Relaxed surfaces of Cu2ZnGeTe4 (I-42m)

Miller indices refer to the conventional cell with roughly a = 6.0 Å, c = 12.0 Å. A slab's termination, or an adsorbate's site, needn't be the most stable one. Unless it was free, the lattice is the bulk crystal's, which may come from another functional.

A (001) slab with O added as an adsorbate (4 Cu, 2 Ge, 1 O, 8 Te and 2 Zn atoms), relaxed in r2SCAN with the first 11 atoms held:
17
Lattice="6.029 0 0 0 6.029 0 0 0 26.2351" pbc="T T F"
Cu 0 3.015 7.072
Te 1.729 1.372 7.264
Te 4.3 4.657 7.264
Zn 0 0 8.817
Ge 3.015 3.015 8.899
Te 4.547 1.528 10.468
Te 1.482 4.501 10.468
Cu 3.015 0 11.813
Cu 0 3.015 11.922
Te 1.532 1.486 13.268
Te 4.497 4.543 13.268
Ge 0.043 6.022 14.781
Zn 2.824 3.13 14.97
O 5.551 1.459 15.644
Te 1.017 4.363 16.516
Cu 2.692 0.038 16.792
Te 4.134 1.939 16.948

A (001) slab with O added as an adsorbate (4 Cu, 2 Ge, 1 O, 8 Te and 2 Zn atoms), relaxed in r2SCAN with the first 11 atoms held:
17
Lattice="6.029 0 0 0 6.029 0 0 0 26.2351" pbc="T T F"
Cu 0 3.015 7.072
Te 1.729 1.372 7.264
Te 4.3 4.657 7.264
Zn 0 0 8.817
Ge 3.015 3.015 8.899
Te 4.547 1.528 10.468
Te 1.482 4.501 10.468
Cu 3.015 0 11.813
Cu 0 3.015 11.922
Te 1.532 1.486 13.268
Te 4.497 4.543 13.268
O 2.801 1.735 14.715
Ge 0.011 0.034 14.908
Zn 3.494 3.394 15.447
Cu 3.183 0.449 16.195
Te 1.557 4.737 16.62
Te 5.206 1.765 16.746

A (001) slab with O added as an adsorbate (4 Cu, 2 Ge, 1 O, 8 Te and 2 Zn atoms), relaxed in r2SCAN with the first 11 atoms held:
17
Lattice="6.029 0 0 0 6.029 0 0 0 26.2351" pbc="T T F"
Cu 0 3.015 7.072
Te 1.729 1.372 7.264
Te 4.3 4.657 7.264
Zn 0 0 8.817
Ge 3.015 3.015 8.899
Te 4.547 1.528 10.468
Te 1.482 4.501 10.468
Cu 3.015 0 11.813
Cu 0 3.015 11.922
Te 1.532 1.486 13.268
Te 4.497 4.543 13.268
Ge 6.018 0.016 14.825
Zn 2.969 3.041 14.906
Te 4.921 1.893 16.411
Te 1.323 4.471 16.463
Cu 2.896 6.017 17.283
O 4.153 1.074 17.968

A (001) slab with S added as an adsorbate (4 Cu, 2 Ge, 1 S, 8 Te and 2 Zn atoms), relaxed in r2SCAN with the first 11 atoms held:
17
Lattice="6.029 0 0 0 6.029 0 0 0 26.2351" pbc="T T F"
Cu 0 3.015 7.072
Te 1.729 1.372 7.264
Te 4.3 4.657 7.264
Zn 0 0 8.817
Ge 3.015 3.015 8.899
Te 4.547 1.528 10.468
Te 1.482 4.501 10.468
Cu 3.015 0 11.813
Cu 0 3.015 11.922
Te 1.532 1.486 13.268
Te 4.497 4.543 13.268
Ge 6.027 0.024 14.834
Zn 2.821 3.157 14.893
Te 4.857 1.946 16.272
Te 1.368 4.608 16.555
Cu 3.044 0.123 17.328
S 4.511 1.095 18.483

A (001) slab (4 Cu, 2 Ge, 8 Te and 2 Zn atoms), relaxed in r2SCAN with the first 11 atoms held:
16
Lattice="6.029 0 0 0 6.029 0 0 0 26.2351" pbc="T T F"
Cu 0 3.015 7.072
Te 1.729 1.372 7.264
Te 4.3 4.657 7.264
Zn 0 0 8.817
Ge 3.015 3.015 8.899
Te 4.547 1.528 10.468
Te 1.482 4.501 10.468
Cu 3.015 0 11.813
Cu 0 3.015 11.922
Te 1.532 1.486 13.268
Te 4.497 4.543 13.268
Ge 0.001 6.028 14.832
Zn 3.015 3.012 14.918
Te 4.747 1.638 16.469
Te 1.285 4.389 16.469
Cu 3.015 0.001 16.674
